Relaxed structures from a DFT study of interstitial H in amorphous Ga-Zn oxide (Ga:Zn = 1:1)

They can include metastable forms and reference structures, such as a clean host or a free molecule. Learned potentials proposed many of the starting structures, and made any amorphous part.

A periodic cell (Ga36HO90Zn36, charge +1), relaxed in r2SCAN:
163
Lattice="12.6629 0 0 0 12.6629 0 0 0 12.6629" pbc="T T T"
Zn 4.144 6.581 0.03
Ga 1.272 5.235 0.11
O 12.014 12.064 0.061
O 0.955 7.039 0.221
Ga 0.561 10.69 0.326
O 6.535 1.546 0.391
Ga 3.624 9.96 0.447
Zn 7.662 12.469 0.399
Zn 2.31 0.498 0.479
O 9.257 0.893 0.482
O 3.511 2.014 0.54
O 2.303 11.213 0.518
Ga 12.288 7.926 1.12
Ga 10.875 0.425 1.163
O 11.906 1.973 1.234
O 7.95 3.787 1.276
O 0.446 4.197 1.436
O 8.85 6.369 1.403
Ga 6.981 6.335 1.491
Ga 7.708 9.503 1.545
Ga 9.534 4.588 1.618
O 0.364 9.52 1.724
O 7.082 11.205 1.716
O 4.145 6.515 2.015
O 6.546 8.127 2.018
O 3.756 9.346 2.134
O 1.415 0.632 2.215
Zn 6.85 2.548 2.202
Ga 3.8 2.239 2.351
O 5.131 3.456 2.41
O 11.569 6.916 2.42
Ga 0.657 2.381 2.456
O 9.317 9.201 2.494
O 10.491 12.214 2.73
Ga 4.87 8.049 2.791
O 4.303 0.506 2.886
O 10.554 4.234 3.046
Zn 12.279 5.197 3.012
Zn 9.798 7.328 3.04
Zn 1.875 9.377 2.951
O 2.354 3.061 3.087
Ga 4.621 5.074 3.087
O 6.435 5.64 3.133
Zn 6.075 12.216 3.104
O 7.307 1.151 3.518
Ga 10.139 10.525 3.477
Ga 2.606 12.631 3.451
Zn 9.1 0.411 3.857
O 2.518 10.871 3.999
O 12.602 2.51 4.191
O 1.379 8.117 4.327
O 8.893 6.409 4.415
Ga 7.534 5.264 4.586
O 4.813 8.266 4.61
O 11.5 10.018 4.595
O 5.965 11.001 4.586
O 8.883 11.265 4.64
Zn 10.148 3.305 4.699
O 8.09 3.532 4.747
O 3.729 5.287 4.657
O 0.639 5.259 4.795
Zn 1.605 3.448 4.868
Zn 4.256 10.242 4.858
Zn 2.287 6.541 5.011
O 2.296 0.643 5.134
Ga 12.48 8.55 5.144
Ga 6.999 2.1 5.165
Zn 12.273 1.038 5.281
O 10.214 1.344 5.305
O 5.274 2.564 5.367
O 11.205 7.261 5.417
Ga 7.477 10.525 5.546
Ga 6.099 7.717 5.846
O 7.704 8.671 5.764
Zn 1.782 11.472 5.789
Zn 3.838 1.393 5.952
Ga 11.989 5.694 6.032
O 6.504 5.897 6.03
Zn 9.274 7.469 5.968
Zn 4.444 4.19 6.062
O 10.793 4.322 6.271
O 0.075 12.178 6.322
O 7.614 0.905 6.449
O 2.68 3.155 6.455
Zn 11.378 10.739 6.458
O 3.258 10.455 6.558
Ga 9.43 0.64 6.852
O 2.47 7.045 6.919
O 12.617 9.194 6.955
O 4.629 0.197 7.228
O 7.156 10.997 7.297
O 9.986 11.619 7.347
O 5.35 8.252 7.446
Zn 3.319 8.68 7.376
O 9.303 6.56 7.746
Ga 6.398 12.644 7.679
O 8.268 3.798 7.832
Ga 9.808 4.739 7.751
Zn 6.926 5.14 7.84
O 12.277 6.172 7.806
O 5.144 4.104 7.915
Zn 0.559 0.106 8.117
O 0.255 2.08 8.057
Ga 1.824 2.997 8.056
Ga 3.746 11.371 8.141
Ga 12.504 7.95 8.297
H 4.586 4.745 8.447
Ga 2.245 6.25 8.527
Zn 6.59 9.555 8.512
O 9.732 1.312 8.595
O 2.366 12.437 8.775
O 1.561 4.59 8.914
Zn 5.285 7 8.966
O 6.579 1.231 9.069
Zn 8.142 2.353 9.133
Zn 5.126 2.455 9.075
O 3.131 9.69 9.068
O 5.37 11.202 9.134
Zn 11.346 2.258 9.2
Zn 10.239 11.907 9.228
Ga 9.408 7.547 9.292
O 3.114 2.51 9.37
O 10.683 4.296 9.397
O 3.833 5.85 9.357
O 1.149 7.384 9.543
O 11.101 8.372 9.455
Zn 12.503 5.095 9.615
O 6.827 5.992 9.603
O 8.14 8.813 9.565
O 12.095 12.334 9.576
Ga 2.789 0.855 10.163
O 5.652 8.487 10.152
Zn 3.304 4.277 10.521
Ga 4.147 9.37 10.513
O 10.122 10.788 10.77
Ga 5.65 11.924 10.793
O 5.15 3.41 10.942
O 8.188 3.504 10.861
Ga 9.632 4.67 10.919
O 9.301 6.483 10.863
O 4.458 0.658 10.986
Ga 11.357 9.484 10.971
Zn 8.326 10.187 11.007
O 11.486 2.013 11.148
Zn 6.54 4.735 11.052
Zn 7.043 7.577 11.111
Ga 12.396 0.409 11.186
Zn 1.485 8.088 11.305
O 7.37 11.824 11.258
O 1.5 0.869 11.427
O 0.21 4.487 11.442
O 0.47 9.786 11.365
O 4.718 10.624 11.801
O 3.351 8.398 11.982
Ga 5.014 2.035 12.172
O 2.989 5.143 12.187
Zn 8.346 2.449 12.505
Ga 11.921 3.259 12.511
O 6.195 6.199 12.462
O 11.056 8.45 12.498
O 8.006 8.849 12.457
O 10.345 4.287 12.599
Zn 9.455 7.488 12.584

A periodic cell (Ga36HO90Zn36, charge +1), relaxed in HSE06:
163
Lattice="12.6629 0 0 0 12.6629 0 0 0 12.6629" pbc="T T T"
Zn 4.138 6.576 0.038
Ga 1.266 5.233 0.106
O 12.02 12.065 0.062
O 0.949 7.033 0.216
Ga 0.556 10.684 0.322
O 6.538 1.548 0.384
Ga 3.61 9.95 0.442
Zn 7.66 12.469 0.389
Zn 2.324 0.489 0.472
O 9.27 0.873 0.458
O 3.529 2.005 0.531
O 2.296 11.202 0.512
Ga 12.289 7.922 1.116
Ga 10.876 0.422 1.162
O 11.907 1.967 1.238
O 7.971 3.762 1.282
O 0.444 4.189 1.427
O 8.842 6.361 1.403
Ga 6.977 6.353 1.493
Ga 7.713 9.506 1.548
Ga 9.533 4.587 1.619
O 0.367 9.512 1.713
O 7.09 11.204 1.714
O 4.165 6.519 2.02
O 6.548 8.135 2.021
O 3.749 9.332 2.122
O 1.432 0.631 2.206
Zn 6.836 2.55 2.194
Ga 3.796 2.242 2.338
O 5.121 3.458 2.421
O 11.569 6.911 2.409
Ga 0.659 2.366 2.455
O 9.316 9.207 2.496
O 10.484 12.212 2.726
Ga 4.873 8.057 2.79
O 4.306 0.512 2.871
Zn 12.274 5.191 3.005
Zn 9.8 7.328 3.033
Zn 1.868 9.375 2.958
O 2.35 3.055 3.073
O 10.545 4.237 3.05
Ga 4.628 5.079 3.091
O 6.442 5.632 3.123
Zn 6.082 12.217 3.105
Ga 2.619 12.631 3.44
O 7.31 1.161 3.522
Ga 10.136 10.529 3.478
Zn 9.098 0.406 3.865
O 2.529 10.875 3.988
O 12.616 2.492 4.185
O 1.364 8.121 4.336
O 8.883 6.426 4.412
Ga 7.532 5.279 4.584
O 4.833 8.277 4.604
O 11.492 10.015 4.594
O 5.967 11.015 4.596
O 8.879 11.261 4.638
Zn 10.123 3.325 4.712
O 3.732 5.292 4.654
O 8.076 3.547 4.758
O 0.631 5.254 4.798
Zn 1.602 3.439 4.858
Zn 4.261 10.245 4.862
Zn 2.271 6.536 5.022
O 2.318 0.64 5.117
Ga 7.001 2.105 5.163
Ga 12.467 8.55 5.151
Zn 12.247 1.034 5.28
O 10.206 1.35 5.31
O 5.279 2.558 5.377
O 11.202 7.259 5.418
Ga 7.475 10.534 5.553
O 7.7 8.684 5.78
Zn 1.797 11.484 5.774
Ga 6.102 7.728 5.851
Zn 3.847 1.383 5.955
Ga 11.985 5.697 6.031
O 6.518 5.917 6.029
Zn 9.266 7.466 5.975
Zn 4.425 4.173 6.056
O 10.788 4.333 6.279
O 0.09 12.183 6.323
O 7.619 0.913 6.445
O 2.67 3.147 6.455
Zn 11.391 10.748 6.455
O 3.261 10.46 6.56
Ga 9.428 0.644 6.857
O 2.467 7.049 6.924
O 12.597 9.183 6.96
O 4.632 0.191 7.236
O 7.155 11.012 7.301
O 9.996 11.63 7.343
O 5.348 8.25 7.449
Zn 3.319 8.686 7.377
Ga 6.4 12.657 7.672
O 8.279 3.811 7.843
Ga 9.817 4.747 7.763
Zn 6.926 5.133 7.834
O 12.281 6.171 7.799
O 9.314 6.563 7.755
O 5.138 4.117 7.909
Zn 0.566 0.111 8.123
O 0.266 2.082 8.07
Ga 1.827 2.999 8.059
Ga 3.747 11.367 8.144
Ga 12.491 7.942 8.299
H 4.584 4.755 8.437
Ga 2.234 6.25 8.523
Zn 6.586 9.556 8.508
O 9.733 1.315 8.592
O 2.375 12.437 8.777
O 1.558 4.591 8.904
Zn 5.279 7.002 8.978
O 6.579 1.244 9.051
Zn 8.149 2.357 9.133
Zn 5.126 2.468 9.075
O 3.129 9.689 9.071
O 5.361 11.189 9.14
Zn 11.353 2.243 9.211
Zn 10.249 11.911 9.226
O 3.822 5.849 9.342
Ga 9.399 7.543 9.302
O 3.113 2.511 9.372
O 10.687 4.3 9.403
O 1.139 7.38 9.538
O 11.094 8.357 9.463
Zn 12.507 5.093 9.618
O 6.819 5.99 9.597
O 8.132 8.805 9.57
O 12.092 12.364 9.584
Ga 2.798 0.857 10.159
O 5.64 8.486 10.161
Zn 3.318 4.287 10.521
Ga 4.143 9.376 10.512
O 10.124 10.77 10.753
Ga 5.64 11.909 10.794
O 5.156 3.411 10.944
O 8.2 3.504 10.867
Ga 9.64 4.666 10.924
O 9.296 6.474 10.865
O 4.468 0.656 10.976
Ga 11.351 9.469 10.973
Zn 8.33 10.182 11.011
Zn 6.553 4.736 11.052
Zn 7.034 7.581 11.112
Ga 12.408 0.416 11.198
O 11.507 2.018 11.16
Zn 1.478 8.086 11.301
O 7.355 11.808 11.259
O 1.513 0.855 11.421
O 0.204 4.489 11.448
O 0.457 9.78 11.367
O 4.7 10.624 11.803
O 3.343 8.4 11.975
Ga 5.024 2.028 12.161
O 2.981 5.144 12.189
Zn 8.358 2.442 12.512
Ga 11.924 3.263 12.524
O 6.198 6.202 12.468
O 11.055 8.44 12.498
O 8.009 8.846 12.465
O 10.347 4.286 12.604
Zn 9.453 7.481 12.583

A periodic cell (Ga36HO90Zn36, charge +1), relaxed in r2SCAN:
163
Lattice="12.6629 0 0 0 12.6629 0 0 0 12.6629" pbc="T T T"
Zn 4.123 6.529 0.023
O 12.031 12.015 0.049
Ga 1.325 5.133 0.124
O 0.965 6.94 0.19
O 6.544 1.533 0.341
Ga 0.579 10.634 0.285
Zn 7.628 12.444 0.326
O 9.264 0.818 0.411
Zn 2.308 0.458 0.466
O 3.538 1.942 0.517
Ga 3.618 9.905 0.501
O 2.311 11.176 0.504
Ga 10.87 0.373 1.141
Ga 12.319 7.872 1.066
O 11.903 1.923 1.229
O 7.994 3.746 1.241
O 8.851 6.365 1.389
O 0.461 4.137 1.46
Ga 6.98 6.343 1.494
Ga 7.7 9.503 1.538
Ga 9.55 4.59 1.591
O 0.413 9.457 1.682
O 7.081 11.211 1.698
O 4.138 6.497 2.039
O 6.54 8.13 2.027
Zn 6.847 2.54 2.141
O 1.434 0.604 2.223
O 3.764 9.347 2.207
Ga 3.823 2.219 2.313
Ga 0.672 2.358 2.446
O 5.139 3.449 2.383
O 11.585 6.904 2.386
O 9.308 9.209 2.491
O 10.465 12.197 2.726
Ga 4.87 8.014 2.814
O 4.323 0.499 2.912
O 10.556 4.261 3.036
Zn 12.295 5.186 2.968
Zn 9.831 7.333 3.019
Zn 1.866 9.358 2.969
O 2.386 3.022 3.08
Ga 4.619 5.047 3.109
O 6.437 5.62 3.121
Zn 6.1 12.212 3.107
O 7.318 1.169 3.493
Ga 10.105 10.524 3.501
Ga 2.626 12.629 3.47
Zn 9.098 0.413 3.862
O 2.514 10.86 4.035
O 12.635 2.512 4.183
O 8.831 6.53 4.39
O 1.398 8.151 4.4
Ga 7.55 5.3 4.576
O 4.832 8.279 4.636
O 11.486 10.037 4.612
O 5.95 11.055 4.643
Zn 10.173 3.297 4.668
O 8.135 3.576 4.71
O 0.65 5.281 4.743
O 3.727 5.288 4.682
O 8.849 11.271 4.669
Zn 1.636 3.504 4.831
Zn 4.257 10.23 4.819
Ga 7.012 2.177 5.096
Zn 2.289 6.542 5.053
O 2.343 0.608 5.174
Ga 12.465 8.563 5.16
Zn 12.328 1.038 5.267
O 10.271 1.342 5.274
O 5.31 2.678 5.347
O 11.184 7.272 5.361
Ga 7.447 10.577 5.63
Zn 3.847 1.545 5.849
Zn 1.772 11.448 5.795
Ga 11.971 5.691 5.949
Ga 6.104 7.715 5.885
O 7.675 8.737 5.912
O 6.545 5.92 6.027
Zn 9.254 7.503 5.977
Zn 4.468 4.315 6.192
O 10.784 4.323 6.229
O 0.08 12.174 6.333
O 7.706 0.983 6.37
O 2.676 3.179 6.427
Zn 11.364 10.742 6.484
O 3.292 10.469 6.638
Ga 9.516 0.698 6.844
O 2.437 7.05 6.985
O 12.588 9.177 6.985
O 4.732 0.376 7.173
Zn 3.353 8.67 7.332
O 9.953 11.638 7.341
O 7.002 11.082 7.382
O 5.288 8.182 7.481
Ga 6.523 0.193 7.588
O 12.221 6.118 7.723
O 9.324 6.59 7.733
Ga 9.877 4.789 7.751
O 8.344 3.833 7.851
Zn 6.888 5.054 7.857
O 5.102 4.296 7.977
Ga 3.881 11.628 7.956
Zn 0.578 0.124 8.123
O 0.302 2.078 8.086
Ga 1.865 3.025 8.051
Ga 12.383 7.868 8.269
Zn 6.522 9.501 8.518
O 9.787 1.336 8.593
Ga 2.249 6.312 8.626
O 2.386 12.288 8.804
O 1.647 4.603 8.934
O 6.585 1.328 9.036
Zn 5.157 2.653 8.962
Zn 5.24 6.802 8.976
Zn 8.196 2.394 9.147
Zn 11.389 2.33 9.208
Zn 10.252 11.91 9.226
O 3.142 2.448 9.315
Ga 9.344 7.548 9.293
O 2.795 9.227 9.301
O 4.993 10.929 9.267
O 10.757 4.336 9.409
O 11.021 8.415 9.409
H 2.147 9.945 9.369
O 8.107 8.842 9.541
O 6.883 6.002 9.638
O 0.873 7.176 9.628
O 12.14 12.229 9.561
Zn 12.589 5.175 9.686
O 3.637 6.239 9.793
Ga 2.801 0.837 10.134
O 5.627 8.427 10.101
Zn 3.387 4.373 10.476
Ga 4.184 9.335 10.557
O 10.126 10.794 10.776
Ga 5.575 11.84 10.795
O 5.163 3.42 10.925
O 8.236 3.506 10.865
Ga 9.671 4.685 10.914
O 9.334 6.492 10.865
Ga 11.364 9.475 10.938
O 4.458 0.613 10.962
Zn 8.33 10.181 10.986
O 11.478 1.952 11.134
Zn 6.572 4.725 11.064
Zn 7 7.563 11.113
Ga 12.398 0.355 11.161
O 7.318 11.801 11.165
Zn 1.522 7.993 11.279
O 0.501 9.737 11.31
O 1.508 0.8 11.396
O 0.282 4.369 11.452
O 4.76 10.55 11.891
O 3.35 8.369 12.044
Ga 5.019 2.018 12.113
O 3.056 4.989 12.296
O 7.995 8.849 12.447
Zn 8.387 2.41 12.481
Ga 11.928 3.197 12.498
O 6.192 6.19 12.475
O 11.076 8.446 12.473
O 10.393 4.288 12.588
Zn 9.456 7.505 12.578

A periodic cell (Ga36HO90Zn36, charge +1), relaxed in HSE06:
163
Lattice="12.6629 0 0 0 12.6629 0 0 0 12.6629" pbc="T T T"
Zn 4.121 6.52 0.038
O 12.034 12.017 0.048
Ga 1.316 5.133 0.127
O 0.954 6.936 0.194
O 6.547 1.536 0.336
Ga 0.572 10.632 0.288
Zn 7.627 12.446 0.319
O 9.274 0.804 0.392
Zn 2.323 0.451 0.459
O 3.557 1.935 0.508
Ga 3.599 9.896 0.496
O 2.301 11.167 0.504
Ga 10.87 0.371 1.138
Ga 12.315 7.871 1.07
O 11.907 1.916 1.228
O 8.014 3.723 1.25
O 8.844 6.356 1.388
O 0.459 4.13 1.457
Ga 6.977 6.358 1.495
Ga 7.703 9.506 1.539
Ga 9.55 4.588 1.593
O 0.411 9.452 1.678
O 7.084 11.209 1.693
O 4.157 6.5 2.046
O 6.542 8.137 2.031
Zn 6.836 2.544 2.137
O 1.452 0.608 2.212
O 3.755 9.332 2.194
Ga 3.82 2.222 2.3
Ga 0.676 2.349 2.443
O 5.132 3.451 2.395
O 11.58 6.899 2.381
O 9.306 9.216 2.492
O 10.461 12.196 2.721
Ga 4.873 8.023 2.813
O 4.324 0.504 2.893
O 10.55 4.259 3.039
Zn 12.289 5.18 2.968
Zn 9.826 7.336 3.013
Zn 1.86 9.357 2.977
O 2.385 3.02 3.066
Ga 4.626 5.051 3.116
O 6.443 5.616 3.113
Zn 6.104 12.215 3.106
O 7.321 1.178 3.498
Ga 10.104 10.528 3.5
Ga 2.638 12.63 3.458
Zn 9.098 0.408 3.87
O 2.526 10.865 4.023
O 12.652 2.496 4.176
O 8.831 6.534 4.389
O 1.383 8.153 4.406
Ga 7.548 5.313 4.573
O 4.847 8.29 4.63
O 11.479 10.032 4.611
O 5.954 11.063 4.645
Zn 10.146 3.32 4.683
O 8.119 3.588 4.721
O 3.731 5.295 4.681
O 8.848 11.267 4.666
Zn 1.637 3.493 4.822
O 0.644 5.276 4.75
Zn 4.264 10.236 4.826
Ga 7.013 2.178 5.098
Zn 2.275 6.538 5.062
O 2.364 0.605 5.156
Ga 12.454 8.562 5.168
Zn 12.3 1.034 5.261
O 10.262 1.35 5.28
O 5.315 2.67 5.353
O 11.184 7.269 5.369
Ga 7.447 10.582 5.63
Zn 1.788 11.461 5.78
Zn 3.853 1.538 5.859
Ga 6.104 7.726 5.886
O 7.67 8.745 5.912
Ga 11.97 5.693 5.953
O 6.558 5.94 6.023
Zn 9.247 7.497 5.982
Zn 4.46 4.299 6.188
O 10.784 4.332 6.238
O 0.095 12.179 6.33
O 7.708 0.989 6.372
O 2.67 3.17 6.428
Zn 11.377 10.752 6.478
O 3.294 10.472 6.64
Ga 9.512 0.7 6.849
O 2.437 7.054 6.99
O 12.57 9.168 6.989
O 4.737 0.365 7.177
Zn 3.352 8.673 7.34
O 9.968 11.649 7.339
O 7.012 11.091 7.379
O 5.287 8.184 7.479
Ga 6.524 0.196 7.586
O 12.225 6.12 7.722
O 9.335 6.593 7.742
Ga 9.886 4.797 7.761
Zn 6.894 5.053 7.849
O 8.356 3.846 7.86
O 5.109 4.303 7.968
Ga 3.884 11.623 7.959
Zn 0.583 0.128 8.125
O 0.312 2.079 8.099
Ga 1.868 3.027 8.054
Ga 12.37 7.865 8.272
Zn 6.52 9.502 8.514
O 9.79 1.34 8.589
Ga 2.235 6.31 8.621
O 2.396 12.298 8.8
O 1.639 4.604 8.925
O 6.589 1.343 9.018
Zn 5.157 2.665 8.963
Zn 5.233 6.801 8.979
Zn 8.202 2.4 9.143
Zn 11.393 2.323 9.215
Zn 10.266 11.914 9.225
O 3.141 2.453 9.317
Ga 9.337 7.543 9.301
O 2.794 9.248 9.301
O 5.001 10.928 9.257
O 10.759 4.339 9.415
O 11.016 8.398 9.421
H 2.148 9.962 9.372
O 8.099 8.831 9.548
O 6.874 6.003 9.635
O 0.871 7.182 9.622
O 12.144 12.247 9.569
Zn 12.591 5.175 9.691
O 3.625 6.236 9.778
Ga 2.81 0.841 10.128
O 5.615 8.426 10.103
Zn 3.391 4.381 10.48
Ga 4.17 9.318 10.561
O 10.126 10.778 10.761
Ga 5.562 11.822 10.795
O 5.166 3.423 10.928
O 8.246 3.507 10.869
Ga 9.677 4.681 10.918
O 9.327 6.483 10.866
Ga 11.357 9.462 10.943
O 4.468 0.61 10.951
Zn 8.331 10.175 10.989
O 11.501 1.955 11.141
Zn 6.582 4.725 11.063
Zn 6.991 7.563 11.108
Ga 12.413 0.36 11.169
O 7.298 11.78 11.172
Zn 1.506 7.988 11.283
O 0.487 9.731 11.319
O 1.522 0.788 11.39
O 0.272 4.376 11.461
O 4.727 10.546 11.879
O 3.339 8.363 12.042
Ga 5.03 2.011 12.101
O 3.042 4.996 12.297
Zn 8.395 2.407 12.487
Ga 11.93 3.198 12.507
O 6.195 6.191 12.481
O 11.073 8.435 12.476
O 7.995 8.845 12.454
O 10.393 4.283 12.591
Zn 9.451 7.499 12.576

A periodic cell (Ga36HO90Zn36, charge +1), relaxed in r2SCAN:
163
Lattice="12.6629 0 0 0 12.6629 0 0 0 12.6629" pbc="T T T"
Zn 4.128 6.535 0.008
Ga 1.305 5.141 0.118
O 12.021 12.028 0.056
O 0.942 6.947 0.242
Ga 0.573 10.658 0.321
Zn 7.625 12.441 0.327
O 9.252 0.827 0.426
O 6.533 1.526 0.352
Zn 2.314 0.467 0.466
O 3.524 1.966 0.522
Ga 3.624 9.924 0.479
O 2.31 11.186 0.528
Ga 10.861 0.385 1.145
Ga 12.295 7.888 1.124
O 11.887 1.936 1.238
O 7.972 3.752 1.248
O 0.435 4.15 1.45
O 8.847 6.358 1.399
Ga 6.973 6.334 1.491
Ga 7.697 9.503 1.528
Ga 9.535 4.578 1.607
O 0.398 9.475 1.712
O 7.074 11.207 1.692
O 4.161 6.498 2.024
O 6.548 8.124 2.024
Zn 6.837 2.533 2.15
O 1.419 0.609 2.215
O 3.764 9.339 2.179
Ga 3.809 2.228 2.322
Ga 0.657 2.361 2.445
O 5.133 3.45 2.379
O 11.582 6.923 2.456
O 9.303 9.212 2.483
O 10.475 12.203 2.729
Ga 4.875 8.022 2.806
O 4.314 0.503 2.9
O 10.551 4.247 3.043
Zn 12.279 5.186 3.011
Zn 9.794 7.34 3.014
Zn 1.88 9.354 2.969
O 2.363 3.031 3.077
Ga 4.63 5.051 3.105
O 6.45 5.617 3.127
Zn 6.097 12.22 3.098
O 7.316 1.168 3.495
Ga 10.11 10.525 3.489
Ga 2.616 12.629 3.456
Zn 9.099 0.419 3.857
O 2.52 10.863 4.018
O 12.613 2.515 4.181
O 8.877 6.484 4.408
O 1.397 8.128 4.38
Ga 7.564 5.283 4.579
O 4.848 8.283 4.629
O 11.479 10.006 4.597
O 5.973 11.045 4.619
Zn 10.187 3.3 4.691
O 8.14 3.558 4.727
O 3.728 5.271 4.669
O 8.867 11.278 4.662
Zn 1.625 3.476 4.844
O 0.64 5.263 4.795
Zn 4.272 10.253 4.81
Zn 2.289 6.522 5.04
Ga 7.004 2.165 5.109
O 2.321 0.62 5.152
Zn 12.311 1.028 5.249
Ga 12.47 8.544 5.15
O 10.257 1.339 5.286
O 5.295 2.651 5.34
O 11.219 7.248 5.463
Ga 7.468 10.566 5.609
Zn 1.776 11.453 5.787
Zn 3.84 1.508 5.874
Ga 6.141 7.712 5.858
O 7.716 8.722 5.855
O 6.556 5.913 6.02
Zn 9.28 7.484 5.987
Ga 12.002 5.676 6.052
Zn 4.45 4.288 6.179
O 10.802 4.309 6.281
O 0.077 12.179 6.322
O 7.678 0.958 6.378
O 2.668 3.162 6.439
Zn 11.369 10.74 6.459
O 3.299 10.467 6.591
Ga 9.485 0.669 6.84
O 2.523 7.017 6.949
O 12.596 9.198 6.962
O 4.701 0.306 7.161
Zn 3.432 8.651 7.249
O 9.96 11.619 7.334
O 7.044 11.06 7.362
O 5.359 8.188 7.464
Ga 6.482 0.144 7.582
Ga 9.796 4.734 7.749
O 9.345 6.558 7.743
O 8.269 3.786 7.832
O 12.31 6.136 7.831
Zn 6.838 5.045 7.852
O 5.076 4.257 7.966
Ga 3.82 11.567 7.992
Zn 0.57 0.153 8.105
O 0.294 2.125 8.111
Ga 1.874 3.045 8.07
Ga 12.417 7.929 8.279
Zn 6.56 9.511 8.515
O 9.738 1.308 8.592
Ga 2.283 6.345 8.615
O 2.378 12.399 8.757
O 1.658 4.647 8.947
O 6.547 1.277 9.043
Zn 5.151 2.631 8.968
Zn 5.261 6.848 8.975
O 2.981 9.403 9.133
Zn 11.349 2.248 9.212
Zn 8.15 2.357 9.152
O 5.057 10.969 9.24
Zn 10.242 11.879 9.219
Ga 9.367 7.523 9.298
H 2.111 9 9.324
O 3.132 2.497 9.358
O 10.691 4.277 9.393
O 1.126 7.554 9.514
O 11.054 8.37 9.455
O 8.148 8.835 9.529
O 12.102 12.317 9.547
Zn 12.536 4.989 9.596
O 6.887 5.997 9.625
O 3.676 6.231 9.781
Ga 2.795 0.862 10.14
O 5.67 8.453 10.108
Zn 3.407 4.38 10.47
Ga 4.202 9.348 10.53
O 10.133 10.782 10.779
Ga 5.59 11.871 10.776
O 5.17 3.417 10.933
O 8.215 3.486 10.862
Ga 9.649 4.662 10.92
O 9.326 6.472 10.872
O 4.446 0.622 10.977
Ga 11.359 9.46 10.973
Zn 8.328 10.175 10.979
Zn 6.567 4.727 11.053
Zn 7.019 7.555 11.112
Ga 12.396 0.369 11.174
O 11.474 1.968 11.154
O 7.33 11.802 11.167
O 1.503 0.808 11.403
O 0.232 4.417 11.439
Zn 1.479 8.005 11.382
O 0.483 9.745 11.363
O 4.757 10.571 11.865
O 3.345 8.388 12.01
Ga 5.011 2.023 12.126
O 3.031 5.017 12.277
O 8.002 8.844 12.442
Zn 8.366 2.41 12.49
Ga 11.914 3.216 12.512
O 6.193 6.189 12.468
O 11.066 8.428 12.505
O 10.366 4.282 12.598
Zn 9.449 7.485 12.579
